Relaxed point defects in ThBi2 (Pnma)

Each is one defect in a periodic cell, named by the atoms that it adds and removes. Nearby atoms may have rearranged, and its site needn't be the most stable one. Unless it was free, the lattice is the bulk crystal's, which may come from another functional.

One Th vacancy (Bi32Th15), relaxed in r2SCAN+rVV10:
47
Lattice="-7.9869 -8.8991 0 7.9869 0 10.7505 15.9738 17.7983 21.501" pbc="T T T"
Bi 0.714 -1.139 3.608
Th -1.711 -3.341 3.786
Bi 2.947 1.112 4.64
Bi -3.081 -5.625 5.875
Th 1.718 -1.093 6.985
Bi -0.71 -3.33 7.168
Bi 3.278 -3.328 8.972
Bi 3.284 1.112 8.965
Th 5.751 -1.101 9.133
Th 5.751 3.326 9.133
Bi 0.971 -1.122 10.23
Bi 1.026 -5.672 10.31
Bi 7.031 1.112 11.302
Bi 6.994 5.587 11.274
Th 2.268 -3.372 12.372
Th 2.279 1.112 12.37
Bi 4.705 -1.121 12.54
Bi 4.705 3.346 12.54
Bi 8.711 7.792 14.346
Bi 8.701 3.364 14.358
Th 6.304 1.112 14.518
Th 6.276 5.566 14.536
Bi 10.99 5.545 15.61
Bi 11.011 10.012 15.62
Bi 4.938 -1.128 16.64
Bi 4.938 3.353 16.64
Th 9.705 3.317 17.736
Th 9.692 7.78 17.776
Bi 7.255 1.112 17.905
Bi 7.277 5.555 17.919
Bi 11.263 10.012 19.607
Bi 11.265 5.553 19.723
Th 13.699 7.778 19.858
Th 13.699 12.245 19.858
Bi 8.958 3.347 20.981
Bi 9.013 7.896 21.061
Bi 15.009 10.012 21.991
Bi 14.981 14.436 22.025
Th 10.255 5.597 23.122
Bi 12.752 7.758 23.235
Bi 12.752 12.265 23.235
Bi 16.698 12.231 25.096
Th 14.23 10.012 25.212
Bi 18.977 14.478 26.36
Bi 12.893 7.85 27.376
Th 17.679 12.243 28.526
Bi 15.254 10.012 28.631

One Bi vacancy (Bi31Th16), relaxed in r2SCAN+rVV10:
47
Lattice="-7.9869 -8.8991 0 7.9869 0 10.7505 15.9738 17.7983 21.501" pbc="T T T"
Bi 0.723 -1.121 3.616
Th -1.724 -3.346 3.737
Bi 2.993 1.112 4.891
Bi -3.043 -5.578 5.88
Bi -0.709 -3.339 7.14
Th 1.723 -1.117 7.109
Bi 3.292 -3.338 8.999
Bi 3.297 1.112 9.019
Th 5.722 -1.118 9.115
Th 5.722 3.343 9.115
Bi 0.974 -5.57 10.233
Bi 0.728 -0.904 10.356
Bi 7.033 1.112 11.267
Bi 7.067 5.557 11.267
Th 2.288 -3.313 12.338
Th 2.29 1.112 12.361
Bi 4.721 -1.105 12.513
Bi 4.721 3.33 12.513
Bi 8.678 7.815 14.322
Bi 8.71 3.345 14.366
Th 6.275 1.112 14.507
Th 6.263 5.571 14.487
Bi 11.01 5.547 15.612
Bi 11.022 10.012 15.609
Bi 4.957 -1.119 16.643
Bi 4.957 3.344 16.643
Th 9.713 7.779 17.749
Bi 7.265 1.112 17.949
Th 9.71 3.342 17.86
Bi 7.278 5.564 17.891
Bi 11.279 5.563 19.749
Bi 11.284 10.012 19.724
Th 13.696 7.759 19.899
Th 13.696 12.265 19.899
Bi 8.961 7.795 20.983
Bi 8.715 3.128 21.107
Bi 15.054 14.466 22.017
Th 10.274 5.538 23.089
Th 10.291 10.012 23.127
Bi 12.734 7.807 23.205
Bi 12.734 12.217 23.205
Bi 16.665 12.208 25.072
Th 14.211 10.012 25.18
Bi 18.996 14.476 26.362
Bi 12.931 7.803 27.381
Th 17.7 12.244 28.499
Bi 15.25 10.012 28.595
